Relaxed point defects in SrIn2S4 (Pnma)

Each is one defect in a periodic cell, named by the atoms that it adds and removes. Nearby atoms may have rearranged, and its site needn't be the most stable one. Unless it was free, the lattice is the bulk crystal's, which may come from another functional.

S in place of one In atom (In23S49Sr12, charge +1), loosely relaxed in r2SCAN+rVV10:
84
Lattice="0 -11.6401 0 -11.7128 0 0 0 0 -13.7486" pbc="T T T"
S -4.427 -6.811 -13.337
S -4.428 -2.891 -13.338
S -4.516 -10.67 -13.12
S -1.143 -10.672 -12.747
S -1.034 -6.786 -12.702
S -1.035 -2.915 -12.702
In -6.883 -6.8 -12.504
In -6.884 -2.912 -12.503
In -10.957 -4.849 -12.256
S -6.435 -10.68 -12.176
In -10.96 -8.771 -12.246
In -10.96 -0.929 -12.246
S -9.372 -10.672 -11.507
S -9.289 -6.805 -11.49
Sr -3.044 -4.852 -11.502
S -9.287 -2.9 -11.488
Sr -2.981 -1.005 -11.45
Sr -2.982 -8.695 -11.448
S -6.195 -8.962 -10.86
S -6.196 -0.741 -10.863
S -6.224 -4.853 -10.828
S -0.351 -4.852 -9.852
S -0.353 -8.734 -9.836
S -0.35 -0.967 -9.836
Sr -8.966 -8.769 -9.156
Sr -8.966 -0.933 -9.155
S -3.432 -10.673 -9.097
S -3.484 -6.811 -9.135
Sr -8.905 -4.852 -9.144
S -3.478 -2.887 -9.14
In -5.135 -4.849 -8.444
In -5.035 -8.775 -8.267
In -5.03 -0.928 -8.262
In -0.93 -10.67 -8.204
In -0.952 -6.793 -8.236
In -0.949 -2.909 -8.236
S -6.883 -6.882 -8.014
S -6.885 -2.817 -8.014
S -6.871 -10.673 -7.886
S -10.259 -6.793 -7.258
S -10.256 -2.907 -7.256
S -10.248 -10.671 -7.226
S -1.459 -8.727 -6.476
S -1.473 -4.849 -6.503
S -1.457 -0.974 -6.478
S -4.849 -4.849 -5.932
S -4.803 -8.732 -5.775
S -4.801 -0.969 -5.772
In -10.764 -8.72 -5.494
In -10.781 -4.85 -5.519
In -10.762 -0.979 -5.493
In -6.624 -6.794 -5.443
In -6.623 -2.907 -5.444
In -6.615 -10.668 -5.347
S -8.264 -4.85 -4.707
Sr -2.783 -10.669 -4.567
S -8.253 -8.728 -4.628
Sr -2.808 -6.776 -4.594
Sr -2.806 -2.922 -4.591
S -8.249 -0.972 -4.63
S -11.369 -10.668 -3.884
S -11.389 -6.784 -3.891
S -11.387 -2.915 -3.891
S -5.502 -6.722 -3.037
S -5.505 -2.972 -3.032
S -5.478 -10.669 -2.935
Sr -8.673 -6.788 -2.304
Sr -8.663 -2.91 -2.305
Sr -8.653 -10.67 -2.197
S -2.447 -8.729 -2.193
S -2.402 -4.848 -2.213
S -2.443 -0.966 -2.19
In -0.739 -10.667 -1.499
In -0.745 -6.793 -1.474
In -0.741 -2.904 -1.474
In -4.979 -8.632 -1.443
In -4.883 -4.851 -1.354
In -4.974 -1.064 -1.438
S -10.673 -8.728 -1.021
S -10.655 -4.848 -1.024
S -10.673 -0.971 -1.021
S -7.314 -4.851 -0.456
S -7.29 -8.705 -0.43
S -7.286 -0.99 -0.418

Sr in place of one S atom (In24S47Sr13, charge +2), relaxed in r2SCAN+rVV10:
84
Lattice="0 -11.6401 0 -11.7128 0 0 0 0 -13.7486" pbc="T T T"
S -4.471 -2.892 -13.415
S -4.476 -10.675 -13.333
S -4.484 -6.884 -13.311
S -1.093 -10.693 -12.71
S -1.068 -6.833 -12.716
S -1.09 -2.905 -12.715
In -6.888 -10.811 -12.46
In -6.851 -2.924 -12.442
In -10.972 -8.767 -12.3
In -6.837 -6.836 -12.331
In -10.989 -4.871 -12.312
In -11.022 -0.97 -12.327
Sr -3.072 -4.87 -11.674
S -9.361 -2.949 -11.613
S -9.341 -10.68 -11.484
Sr -3.051 -8.763 -11.463
S -9.293 -6.812 -11.527
Sr -3.134 -0.989 -11.546
S -6.335 -1.02 -10.822
S -6.193 -4.848 -10.749
S -6.247 -8.95 -10.362
S -0.306 -8.714 -9.881
S -0.225 -4.967 -9.897
S -0.388 -1.034 -9.853
S -3.309 -6.596 -9.262
S -3.299 -3.06 -9.254
Sr -9.179 -1.128 -9.312
Sr -9.044 -8.603 -9.151
Sr -8.923 -4.798 -9.18
S -3.295 -10.728 -9.108
Sr -6.026 -11.316 -8.407
In -5.281 -4.515 -8.368
In -0.691 -10.632 -8.27
In -5.045 -7.994 -8.348
In -0.716 -3.098 -8.315
In -0.936 -6.821 -8.192
S -6.99 -2.665 -7.9
S -7.059 -6.596 -7.828
In -3.36 -1.178 -7.757
S -10.014 -10.725 -7.272
S -10.283 -6.77 -7.201
S -10.199 -2.926 -7.174
S -1.42 -8.799 -6.527
S -1.462 -4.818 -6.517
S -1.335 -0.943 -6.447
S -4.831 -8.605 -5.995
S -4.842 -4.783 -5.898
S -4.789 -0.961 -5.844
In -7.113 -10.506 -5.6
In -10.788 -8.691 -5.433
In -10.799 -4.874 -5.42
In -6.689 -2.931 -5.39
In -10.567 -1.013 -5.381
In -6.659 -6.75 -5.302
Sr -2.91 -10.626 -4.588
Sr -2.845 -6.766 -4.625
S -8.316 -4.848 -4.562
Sr -2.834 -2.917 -4.52
S -8.408 -8.562 -4.441
S -8.262 -1.066 -4.421
S -11.418 -10.694 -3.952
S -11.52 -6.782 -3.871
S -11.474 -2.917 -3.889
S -5.606 -10.619 -3.074
S -5.532 -6.806 -2.962
S -5.551 -2.92 -3.013
Sr -8.699 -10.664 -2.245
S -2.46 -8.74 -2.242
Sr -8.74 -6.773 -2.152
S -2.476 -4.863 -2.194
Sr -8.735 -2.961 -2.207
S -2.465 -0.949 -2.238
In -0.812 -10.676 -1.504
In -0.831 -6.814 -1.482
In -0.823 -2.901 -1.481
In -4.989 -0.918 -1.476
In -4.974 -8.803 -1.383
In -4.97 -4.848 -1.382
S -10.721 -8.76 -1.054
S -10.729 -0.963 -1.072
S -10.744 -4.86 -1.05
S -7.371 -1.005 -0.472
S -7.353 -8.766 -0.268
S -7.332 -4.893 -0.345

Sr in place of one S atom (In24S47Sr13, charge +4), loosely relaxed in r2SCAN+rVV10:
84
Lattice="0 -11.6401 0 -11.7128 0 0 0 0 -13.7486" pbc="T T T"
S -4.38 -10.669 -13.447
S -4.383 -6.783 -13.418
S -4.381 -2.917 -13.418
S -1.036 -10.671 -12.627
S -1.042 -6.841 -12.585
S -1.041 -2.86 -12.583
In -6.768 -10.672 -12.465
In -6.761 -6.767 -12.429
In -6.76 -2.934 -12.429
In -10.943 -8.752 -12.276
In -10.943 -0.949 -12.27
In -10.968 -4.852 -12.218
S -9.242 -10.67 -11.569
S -9.281 -6.774 -11.593
S -9.278 -2.93 -11.592
Sr -3.091 -8.729 -11.544
Sr -3.057 -4.85 -11.501
Sr -3.092 -0.971 -11.547
S -6.115 -8.734 -10.808
S -6.173 -4.849 -10.778
S -6.109 -0.971 -10.808
S -0.228 -4.848 -9.807
S -0.113 -8.833 -9.699
S -0.102 -0.864 -9.693
Sr -8.734 -8.585 -9.438
Sr -8.724 -1.113 -9.442
S -3.599 -10.671 -9.184
Sr -8.89 -4.849 -9.174
S -3.366 -6.798 -9.137
S -3.361 -2.897 -9.137
In -1.267 -10.667 -8.375
In -5.11 -8.606 -8.425
In -5.049 -4.848 -8.394
In -5.107 -1.094 -8.424
In -0.893 -6.804 -8.256
In -0.888 -2.891 -8.254
S -7.144 -10.667 -7.888
S -6.89 -6.753 -7.926
S -6.888 -2.945 -7.926
S -10.21 -6.942 -7.206
S -10.207 -2.756 -7.201
Sr -9.587 -10.682 -6.555
S -1.377 -8.819 -6.483
S -1.349 -4.85 -6.505
S -1.374 -0.877 -6.481
S -4.79 -8.739 -5.928
S -4.774 -4.849 -5.879
S -4.789 -0.962 -5.927
In -10.631 -4.852 -5.66
In -6.399 -10.669 -5.368
In -6.6 -6.775 -5.401
In -6.6 -2.925 -5.4
In -11.016 -8.343 -5.106
In -11.017 -1.365 -5.099
S -8.346 -8.745 -4.685
S -8.346 -0.961 -4.678
Sr -2.818 -10.669 -4.562
Sr -2.837 -6.759 -4.59
S -8.262 -4.852 -4.635
Sr -2.834 -2.942 -4.586
S -11.274 -10.672 -3.994
S -11.463 -6.501 -3.735
S -11.47 -3.203 -3.731
S -5.534 -10.67 -3.001
S -5.545 -6.81 -3.033
S -5.542 -2.889 -3.032
S -2.382 -8.732 -2.26
S -2.38 -0.962 -2.258
Sr -8.639 -10.671 -2.228
Sr -8.691 -6.773 -2.213
S -2.463 -4.853 -2.181
Sr -8.689 -2.929 -2.212
In -0.788 -10.668 -1.406
In -4.902 -8.707 -1.39
In -4.939 -4.85 -1.41
In -4.901 -0.994 -1.388
In -0.847 -6.783 -1.341
In -0.846 -2.914 -1.339
S -10.716 -8.744 -1.067
S -10.717 -0.956 -1.064
S -10.73 -4.849 -0.944
S -7.297 -8.717 -0.392
S -7.305 -4.851 -0.409
S -7.296 -0.986 -0.395

Sr in place of one S atom (In24S47Sr13, charge -2), loosely relaxed in r2SCAN+rVV10:
84
Lattice="0 -11.6401 0 -11.7128 0 0 0 0 -13.7486" pbc="T T T"
Sr -9.359 -10.67 -13.391
S -4.401 -6.782 -13.412
S -4.402 -2.919 -13.409
S -4.611 -10.67 -13.287
S -1.205 -10.674 -12.823
S -1 -6.771 -12.701
S -1 -2.933 -12.702
In -6.821 -6.742 -12.42
In -6.822 -2.955 -12.419
In -10.878 -4.853 -12.213
In -10.995 -8.671 -11.965
In -10.986 -1.04 -11.973
In -6.855 -10.667 -11.735
Sr -3.033 -8.735 -11.526
Sr -3.011 -4.854 -11.487
Sr -3.034 -0.969 -11.524
S -9.152 -6.602 -11.346
S -9.15 -3.106 -11.341
S -6.031 -4.85 -10.813
S -5.955 -8.504 -10.7
S -5.965 -1.192 -10.697
S -0.321 -4.852 -9.827
S -0.531 -8.696 -9.696
S -0.52 -1.003 -9.699
Sr -8.876 -8.71 -9.245
Sr -8.878 -0.988 -9.248
S -3.473 -10.671 -9.097
S -3.414 -6.738 -9.072
S -3.408 -2.965 -9.076
Sr -8.849 -4.85 -9.036
In -5.035 -8.689 -8.351
In -5.1 -4.853 -8.393
In -5.032 -1.016 -8.353
In -1.028 -10.67 -8.154
In -0.986 -6.752 -8.182
In -0.98 -2.946 -8.185
S -6.895 -10.668 -7.999
S -6.898 -6.785 -7.869
S -6.895 -2.917 -7.868
S -10.274 -10.669 -7.351
S -10.268 -6.81 -7.267
S -10.264 -2.89 -7.266
S -1.5 -8.728 -6.402
S -1.453 -4.848 -6.439
S -1.498 -0.972 -6.402
S -4.764 -4.851 -5.85
S -4.79 -8.749 -5.849
S -4.793 -0.952 -5.849
In -10.785 -8.726 -5.556
In -10.784 -0.972 -5.554
In -6.574 -10.669 -5.496
In -10.753 -4.848 -5.516
In -6.563 -6.757 -5.376
In -6.563 -2.946 -5.376
S -8.246 -8.704 -4.76
S -8.241 -0.995 -4.761
Sr -2.819 -10.67 -4.567
Sr -2.802 -6.792 -4.567
S -8.253 -4.852 -4.648
Sr -2.804 -2.907 -4.566
S -11.365 -10.669 -4.005
S -11.382 -6.763 -3.93
S -11.388 -2.934 -3.928
S -5.541 -10.67 -3.012
S -5.504 -6.798 -3.009
S -5.506 -2.9 -3.006
Sr -8.595 -10.67 -2.676
Sr -8.7 -6.783 -2.32
Sr -8.699 -2.916 -2.322
S -2.465 -0.976 -2.251
S -2.466 -8.72 -2.25
S -2.381 -4.848 -2.236
In -0.809 -10.668 -1.521
In -0.726 -6.809 -1.48
In -0.725 -2.887 -1.48
In -4.899 -4.85 -1.394
S -10.708 -8.752 -1.298
In -4.976 -8.766 -1.312
S -10.707 -0.94 -1.306
In -4.974 -0.935 -1.309
S -10.643 -4.849 -1.019
S -7.386 -8.63 -0.469
S -7.387 -1.072 -0.466
S -7.307 -4.848 -0.449

Sr in place of one S atom (In24S47Sr13, charge -4), loosely relaxed in r2SCAN+rVV10:
84
Lattice="0 -11.6401 0 -11.7128 0 0 0 0 -13.7486" pbc="T T T"
S -4.396 -6.779 -13.306
S -4.393 -2.922 -13.303
S -4.386 -10.668 -13.248
S -1.116 -6.779 -12.753
S -1.121 -2.93 -12.753
S -1.076 -10.67 -12.736
In -6.807 -10.671 -12.368
In -6.814 -6.78 -12.404
In -6.812 -2.925 -12.407
In -11.018 -8.693 -12.264
In -11.046 -4.852 -12.262
In -11.022 -1.005 -12.266
S -9.325 -10.67 -11.572
S -9.313 -6.74 -11.567
S -9.311 -2.958 -11.576
Sr -3.082 -4.85 -11.464
Sr -3.058 -8.756 -11.404
Sr -3.056 -0.94 -11.402
S -6.249 -8.676 -10.813
S -6.202 -4.852 -10.781
S -6.246 -1.026 -10.815
S -0.346 -8.725 -9.936
S -0.437 -4.844 -9.933
S -0.34 -0.964 -9.938
Sr -8.972 -8.646 -9.301
Sr -8.959 -1.05 -9.319
S -3.503 -6.771 -9.164
Sr -8.881 -4.843 -9.225
S -3.495 -2.924 -9.164
S -3.571 -10.666 -9.103
In -5.162 -8.771 -8.398
In -5.154 -0.93 -8.399
In -0.982 -6.809 -8.299
In -5.143 -4.845 -8.339
In -0.967 -2.878 -8.295
S -7.109 -10.669 -8.243
In -11.628 -10.655 -7.929
S -6.941 -6.8 -7.913
S -6.937 -2.899 -7.91
S -10.275 -6.655 -7.442
S -10.254 -3.003 -7.43
S -1.64 -8.734 -6.68
S -1.661 -0.983 -6.667
S -1.47 -4.847 -6.553
Sr -8.893 -10.689 -6.087
S -4.697 -8.53 -5.915
S -4.707 -1.175 -5.912
S -4.855 -4.85 -5.826
In -10.717 -4.839 -5.634
In -10.982 -8.609 -5.536
In -11.028 -1.073 -5.506
In -6.635 -6.843 -5.337
In -6.64 -2.855 -5.332
In -6.128 -10.665 -5.199
Sr -2.662 -10.671 -4.656
Sr -2.765 -6.761 -4.64
S -8.274 -4.853 -4.627
Sr -2.777 -2.942 -4.635
S -8.231 -8.539 -4.32
S -8.262 -1.181 -4.323
S -11.448 -6.692 -3.916
S -11.462 -3.012 -3.909
S -11.5 -10.666 -3.754
S -5.463 -6.763 -2.938
S -5.459 -2.951 -2.934
S -5.254 -10.68 -2.804
Sr -8.649 -10.676 -2.255
S -2.433 -8.658 -2.245
Sr -8.688 -6.752 -2.213
S -2.402 -4.855 -2.231
Sr -8.683 -2.958 -2.206
S -2.424 -1.047 -2.242
In -0.779 -10.669 -1.484
In -0.763 -6.8 -1.519
In -0.765 -2.907 -1.513
In -4.848 -4.857 -1.371
In -4.852 -8.682 -1.307
In -4.847 -1.028 -1.303
S -10.635 -8.665 -0.988
S -10.683 -4.848 -1.01
S -10.634 -1.039 -0.987
S -7.28 -8.738 -0.401
S -7.275 -4.856 -0.385
S -7.277 -0.969 -0.399

Sr in place of one S atom (In24S47Sr13, charge +3, atomic moments summing to 0.6 μB), loosely relaxed in r2SCAN+rVV10:
84
Lattice="0 -11.6401 0 -11.7128 0 0 0 0 -13.7486" pbc="T T T"
S -4.473 -2.908 -13.389
S -4.475 -10.676 -13.335
S -4.483 -6.859 -13.294
S -1.1 -10.69 -12.719
S -1.073 -6.824 -12.73
S -1.095 -2.898 -12.721
In -6.884 -10.8 -12.43
In -6.863 -6.819 -12.352
In -6.865 -2.92 -12.421
In -10.986 -8.762 -12.323
In -11 -4.865 -12.333
In -11.039 -0.965 -12.349
S -9.317 -6.798 -11.56
Sr -3.057 -4.86 -11.647
S -9.379 -2.946 -11.628
S -9.372 -10.684 -11.509
Sr -3.04 -8.757 -11.482
Sr -3.157 -0.976 -11.527
S -6.209 -4.853 -10.757
S -6.351 -1.008 -10.784
S -6.316 -8.936 -10.398
S -0.336 -8.721 -9.89
S -0.24 -4.952 -9.903
S -0.43 -1.013 -9.852
Sr -9.208 -1.142 -9.348
Sr -9.094 -8.58 -9.21
S -3.339 -6.598 -9.232
Sr -8.927 -4.803 -9.186
S -3.313 -3.034 -9.219
S -3.408 -10.676 -9.099
In -5.053 -8.062 -8.407
In -5.277 -4.551 -8.384
Sr -6.205 -11.305 -8.308
In -0.675 -10.63 -8.275
In -0.748 -3.096 -8.315
In -0.934 -6.809 -8.204
S -6.984 -2.685 -7.889
S -7.043 -6.621 -7.843
In -3.393 -1.113 -7.784
S -9.908 -10.72 -7.29
S -10.281 -6.77 -7.209
S -10.217 -2.919 -7.192
S -1.403 -8.811 -6.548
S -1.468 -4.826 -6.51
S -1.359 -0.924 -6.47
S -4.9 -8.734 -6.038
S -4.84 -4.803 -5.905
S -4.813 -0.924 -5.844
In -10.755 -8.704 -5.465
In -10.81 -4.867 -5.427
In -6.691 -2.961 -5.39
In -10.554 -0.994 -5.425
In -6.666 -6.727 -5.324
In -6.809 -10.534 -5.177
Sr -2.826 -10.638 -4.572
Sr -2.843 -6.791 -4.63
S -8.319 -4.846 -4.565
S -8.35 -8.61 -4.486
Sr -2.825 -2.927 -4.524
S -8.232 -1.023 -4.461
S -11.382 -10.693 -3.971
S -11.489 -6.798 -3.889
S -11.445 -2.894 -3.909
S -5.516 -10.626 -2.983
S -5.521 -6.822 -2.99
S -5.541 -2.92 -3.019
Sr -8.734 -10.665 -2.187
S -2.458 -8.735 -2.243
Sr -8.724 -6.787 -2.173
S -2.475 -4.867 -2.21
Sr -8.72 -2.945 -2.216
S -2.46 -0.96 -2.238
In -0.811 -10.675 -1.505
In -0.82 -6.807 -1.501
In -0.814 -2.91 -1.494
In -4.976 -4.854 -1.395
In -4.955 -0.986 -1.396
In -4.946 -8.74 -1.32
S -10.724 -8.756 -1.072
S -10.74 -4.858 -1.075
S -10.731 -0.962 -1.089
S -7.359 -1.002 -0.455
S -7.334 -4.88 -0.368
S -7.344 -8.766 -0.276

Sr in place of one S atom (In24S47Sr13, charge -1, atomic moments summing to 0.6 μB), relaxed in r2SCAN+rVV10:
84
Lattice="0 -11.6401 0 -11.7128 0 0 0 0 -13.7486" pbc="T T T"
S -4.402 -6.781 -13.409
S -4.415 -2.92 -13.411
Sr -9.377 -10.703 -13.333
S -4.573 -10.671 -13.269
S -1.117 -10.772 -12.784
S -1.117 -3.025 -12.76
S -1.027 -6.779 -12.718
In -6.811 -6.739 -12.431
In -6.827 -2.931 -12.448
In -10.909 -4.865 -12.234
In -11.205 -1.216 -12.136
In -10.943 -8.555 -11.974
In -6.818 -10.666 -11.699
Sr -3.007 -8.749 -11.522
Sr -3.071 -4.88 -11.457
Sr -3.071 -0.986 -11.503
S -9.15 -6.536 -11.358
S -9.244 -2.952 -11.438
S -6.106 -4.821 -10.797
S -5.953 -8.495 -10.694
S -5.978 -1.203 -10.675
S -0.312 -4.844 -9.852
S -0.394 -0.966 -9.755
S -0.499 -8.677 -9.696
Sr -8.875 -8.669 -9.221
Sr -8.858 -0.978 -9.189
S -3.446 -10.666 -9.112
S -3.417 -6.74 -9.068
Sr -8.848 -4.805 -9.058
S -3.39 -2.94 -9.085
In -5.097 -4.842 -8.382
In -5.038 -8.679 -8.339
In -5.023 -1.001 -8.334
In -1.009 -10.643 -8.155
In -0.977 -6.742 -8.175
In -0.952 -2.932 -8.222
S -6.885 -10.654 -7.999
S -6.896 -6.763 -7.864
S -6.88 -2.904 -7.855
S -10.256 -10.651 -7.337
S -10.26 -6.789 -7.262
S -10.256 -2.888 -7.266
S -1.441 -4.834 -6.455
S -1.477 -0.974 -6.455
S -1.482 -8.723 -6.39
S -4.792 -8.742 -5.841
S -4.758 -4.848 -5.849
S -4.788 -0.947 -5.837
In -10.771 -0.959 -5.566
In -6.576 -10.666 -5.493
In -10.772 -8.734 -5.537
In -10.748 -4.854 -5.515
In -6.57 -6.75 -5.371
In -6.566 -2.949 -5.363
S -8.238 -0.993 -4.753
S -8.241 -8.705 -4.749
Sr -2.809 -10.671 -4.577
Sr -2.804 -6.792 -4.573
S -8.259 -4.852 -4.632
Sr -2.804 -2.908 -4.594
S -11.36 -10.699 -3.971
S -11.379 -6.776 -3.923
S -11.375 -2.918 -3.939
S -5.527 -10.664 -3.008
S -5.511 -6.809 -2.997
S -5.498 -2.891 -3.002
Sr -8.578 -10.671 -2.647
Sr -8.699 -6.803 -2.309
Sr -8.682 -2.92 -2.318
S -2.454 -0.983 -2.257
S -2.467 -8.741 -2.222
S -2.389 -4.872 -2.248
In -0.806 -10.687 -1.521
In -0.728 -6.843 -1.498
In -0.752 -2.933 -1.548
In -4.907 -4.851 -1.407
S -10.701 -8.793 -1.272
In -4.99 -8.772 -1.303
In -4.962 -0.923 -1.314
S -10.712 -1.02 -1.189
S -10.663 -4.86 -1.026
S -7.376 -1.041 -0.476
S -7.4 -8.654 -0.436
S -7.314 -4.845 -0.445

Sr in place of one S atom (In24S47Sr13, charge -3, atomic moments summing to 0.7 μB), loosely relaxed in r2SCAN+rVV10:
84
Lattice="0 -11.6401 0 -11.7128 0 0 0 0 -13.7486" pbc="T T T"
S -4.384 -10.667 -13.256
S -4.392 -6.784 -13.324
S -4.392 -2.914 -13.32
S -1.08 -10.67 -12.746
S -1.105 -6.788 -12.737
S -1.109 -2.918 -12.736
In -6.803 -10.669 -12.379
In -6.81 -6.783 -12.41
In -6.81 -2.921 -12.41
In -11.02 -8.711 -12.267
In -11.033 -4.852 -12.258
In -11.025 -0.987 -12.264
S -9.319 -10.668 -11.576
S -9.317 -6.755 -11.57
S -9.314 -2.94 -11.573
Sr -3.083 -4.848 -11.465
Sr -3.058 -8.757 -11.401
Sr -3.055 -0.937 -11.402
S -6.24 -8.683 -10.812
S -6.205 -4.85 -10.786
S -6.235 -1.015 -10.813
S -0.337 -8.735 -9.912
S -0.422 -4.84 -9.926
S -0.334 -0.953 -9.908
Sr -8.948 -8.655 -9.302
Sr -8.935 -1.032 -9.313
S -3.499 -6.77 -9.163
Sr -8.879 -4.841 -9.224
S -3.495 -2.919 -9.17
S -3.588 -10.668 -9.109
In -5.161 -8.765 -8.398
In -5.159 -0.93 -8.398
In -0.985 -6.801 -8.301
In -5.138 -4.843 -8.347
In -0.977 -2.887 -8.299
S -7.102 -10.664 -8.202
In -11.652 -10.651 -7.945
S -6.935 -6.792 -7.916
S -6.935 -2.901 -7.916
S -10.269 -6.668 -7.436
S -10.257 -2.986 -7.41
S -1.615 -8.73 -6.652
S -1.627 -1.004 -6.621
S -1.461 -4.849 -6.545
Sr -8.921 -10.681 -6.045
S -4.718 -8.569 -5.905
S -4.714 -1.126 -5.905
S -4.84 -4.851 -5.834
In -10.716 -4.845 -5.632
In -10.992 -8.556 -5.521
In -11.03 -1.136 -5.486
In -6.618 -6.826 -5.351
In -6.623 -2.867 -5.351
In -6.164 -10.669 -5.199
Sr -2.675 -10.671 -4.661
Sr -2.781 -6.767 -4.635
S -8.272 -4.857 -4.634
Sr -2.792 -2.944 -4.628
S -8.256 -8.528 -4.351
S -8.305 -1.204 -4.36
S -11.453 -6.69 -3.899
S -11.459 -3.026 -3.891
S -11.461 -10.671 -3.824
S -5.476 -6.776 -2.947
S -5.473 -2.927 -2.947
S -5.262 -10.677 -2.822
Sr -8.639 -10.677 -2.26
S -2.402 -8.691 -2.249
Sr -8.694 -6.748 -2.214
S -2.422 -4.858 -2.217
Sr -8.693 -2.967 -2.207
S -2.397 -1.022 -2.246
In -0.747 -10.676 -1.5
In -0.775 -6.799 -1.501
In -0.776 -2.91 -1.495
In -4.873 -4.852 -1.375
In -4.846 -8.694 -1.312
In -4.842 -1.011 -1.306
S -10.646 -8.691 -1.009
S -10.694 -4.85 -1.005
S -10.643 -1.017 -1.004
S -7.281 -8.737 -0.407
S -7.284 -4.855 -0.386
S -7.279 -0.971 -0.407

Sr in place of one In atom (In23S48Sr13, charge -1), loosely relaxed in r2SCAN+rVV10:
84
Lattice="0 -11.6401 0 -11.7128 0 0 0 0 -13.7486" pbc="T T T"
S -4.385 -6.784 -13.377
S -4.386 -2.917 -13.378
S -4.384 -10.67 -13.306
S -1.046 -10.672 -12.718
S -1.057 -6.797 -12.708
S -1.058 -2.909 -12.708
In -6.79 -10.673 -12.359
In -6.787 -6.782 -12.4
In -6.788 -2.921 -12.4
In -10.96 -8.73 -12.256
In -10.96 -0.976 -12.256
In -10.97 -4.854 -12.237
S -9.303 -10.673 -11.516
Sr -3.04 -8.731 -11.478
S -9.302 -6.787 -11.511
Sr -3.058 -4.852 -11.495
S -9.302 -2.92 -11.512
Sr -3.039 -0.972 -11.48
S -6.167 -8.676 -10.819
S -6.191 -4.852 -10.768
S -6.163 -1.03 -10.82
S -0.339 -4.852 -9.857
S -0.311 -0.971 -9.85
S -0.312 -8.734 -9.849
Sr -8.89 -8.727 -9.17
S -3.434 -2.927 -9.15
Sr -8.89 -0.978 -9.171
S -3.394 -10.672 -9.126
S -3.438 -6.776 -9.149
Sr -8.906 -4.852 -9.139
In -5.087 -8.719 -8.397
In -5.118 -4.851 -8.357
In -5.088 -0.987 -8.399
S -6.843 -10.673 -8.28
In -0.896 -10.672 -8.228
In -0.953 -6.793 -8.239
In -0.953 -2.909 -8.238
S -6.923 -6.785 -7.91
S -6.924 -2.917 -7.909
S -10.266 -6.787 -7.26
S -10.264 -2.915 -7.262
S -10.176 -10.673 -7.215
S -1.423 -8.746 -6.494
S -1.455 -4.852 -6.508
S -1.423 -0.958 -6.493
S -4.739 -8.61 -5.903
S -4.737 -1.094 -5.904
S -4.821 -4.852 -5.84
Sr -6.776 -10.672 -5.495
In -10.764 -8.703 -5.47
In -10.752 -4.85 -5.501
In -10.763 -1 -5.472
In -6.614 -6.799 -5.367
In -6.614 -2.901 -5.367
Sr -2.858 -10.671 -4.628
Sr -2.804 -6.778 -4.616
S -8.269 -4.851 -4.609
Sr -2.802 -2.924 -4.615
S -8.398 -8.551 -4.476
S -8.397 -1.154 -4.477
S -11.397 -10.671 -3.886
S -11.453 -6.759 -3.885
S -11.452 -2.942 -3.885
S -5.509 -6.796 -2.969
S -5.51 -2.906 -2.97
S -5.457 -10.671 -2.911
Sr -8.668 -10.673 -2.246
S -2.405 -8.731 -2.243
Sr -8.693 -6.758 -2.209
S -2.419 -4.849 -2.231
Sr -8.693 -2.944 -2.209
S -2.407 -0.969 -2.242
In -0.76 -10.671 -1.497
In -0.776 -6.793 -1.484
In -0.774 -2.905 -1.484
In -4.899 -8.752 -1.352
In -4.898 -4.852 -1.381
In -4.901 -0.951 -1.352
S -10.669 -8.727 -1.022
S -10.688 -4.85 -1.003
S -10.668 -0.975 -1.021
S -7.308 -8.736 -0.377
S -7.299 -4.852 -0.371
S -7.31 -0.969 -0.377

In in place of one S atom (In25S47Sr12, charge +1), loosely relaxed in r2SCAN+rVV10:
84
Lattice="0 -11.6401 0 -11.7128 0 0 0 0 -13.7486" pbc="T T T"
S -4.406 -10.672 -13.338
S -4.405 -6.794 -13.332
S -4.399 -2.917 -13.344
S -1.071 -10.675 -12.757
S -1.07 -6.802 -12.736
S -1.074 -2.905 -12.737
In -6.796 -10.682 -12.375
In -6.798 -6.804 -12.36
In -6.797 -2.917 -12.38
In -10.998 -8.742 -12.323
In -11.004 -4.858 -12.286
In -11.003 -0.974 -12.332
S -9.334 -10.68 -11.575
S -9.329 -6.777 -11.581
S -9.328 -2.947 -11.595
Sr -3.046 -8.742 -11.509
Sr -3.034 -4.853 -11.519
Sr -3.05 -0.966 -11.515
S -6.242 -8.751 -10.7
S -6.199 -4.859 -10.731
S -6.236 -0.995 -10.744
S -0.352 -8.743 -9.886
S -0.304 -4.853 -9.867
S -0.36 -0.967 -9.892
Sr -9.064 -1.098 -9.359
Sr -9.055 -8.635 -9.329
S -3.393 -6.742 -9.167
Sr -8.9 -4.859 -9.163
S -3.397 -2.958 -9.168
S -3.494 -10.671 -9.115
In -4.959 -8.563 -8.403
In -5.136 -4.852 -8.368
In -4.984 -1.136 -8.424
In -0.941 -10.677 -8.287
In -0.901 -6.785 -8.237
In -0.906 -2.92 -8.237
S -6.949 -6.873 -7.896
S -6.96 -2.845 -7.903
In -7.21 -10.759 -7.585
S -9.947 -10.681 -7.289
S -10.226 -6.793 -7.259
S -10.231 -2.919 -7.26
S -1.34 -8.786 -6.54
S -1.436 -4.854 -6.519
S -1.338 -0.923 -6.533
S -4.743 -8.638 -5.908
S -4.844 -4.845 -5.873
S -4.763 -1.039 -5.925
In -10.68 -8.71 -5.466
In -10.741 -4.856 -5.488
In -10.675 -1.008 -5.461
In -6.619 -6.789 -5.355
In -6.619 -2.876 -5.362
In -6.676 -10.594 -4.995
Sr -2.815 -10.672 -4.67
Sr -2.785 -6.779 -4.638
S -8.256 -4.842 -4.611
Sr -2.795 -2.914 -4.648
S -8.324 -8.581 -4.398
S -8.31 -1.083 -4.416
S -11.356 -10.673 -3.933
S -11.431 -6.779 -3.914
S -11.436 -2.931 -3.914
S -5.484 -6.791 -2.973
S -5.488 -2.909 -2.979
S -5.402 -10.667 -2.907
S -2.413 -8.726 -2.267
S -2.419 -0.97 -2.271
Sr -8.728 -10.671 -2.164
Sr -8.688 -6.747 -2.174
S -2.43 -4.849 -2.248
Sr -8.681 -2.948 -2.197
In -0.784 -10.669 -1.541
In -0.783 -6.784 -1.519
In -0.788 -2.912 -1.518
In -4.906 -4.851 -1.38
In -4.886 -8.695 -1.329
In -4.888 -1.014 -1.333
S -10.693 -8.724 -1.065
S -10.694 -0.979 -1.072
S -10.707 -4.848 -1.043
S -7.293 -8.735 -0.353
S -7.294 -0.976 -0.372
S -7.282 -4.857 -0.35
